Relaxed point defects in SrNaPd4 (Cmmm)

Each is one defect in a periodic cell, named by the atoms that it adds and removes. Nearby atoms may have rearranged, and its site needn't be the most stable one. Unless it was free, the lattice is the bulk crystal's, which may come from another functional.

One interstitial H atom (HNa2Pd8Sr2), relaxed in LDA with the lattice free:
13
Lattice="-5.2896 -0.0205 -0.0006 -7.9155 4.773 -4.4544 7.9147 -4.9296 -4.6236" pbc="T T T"
Sr -5.136 -0.107 -8.922
Pd 4.008 -2.574 -6.817
Pd 1.361 -2.528 -6.818
Na -2.512 -0.13 -6.742
H -9.08 2.967 -5.238
Pd 0.055 -2.914 -4.571
Pd 2.688 -2.069 -4.577
Sr -5.171 -0.093 -4.461
Pd -7.841 1.921 -4.455
Pd -5.292 2.768 -4.451
Pd -1.276 -2.518 -2.353
Pd 1.372 -2.471 -2.314
Na -2.538 -0.053 -2.192
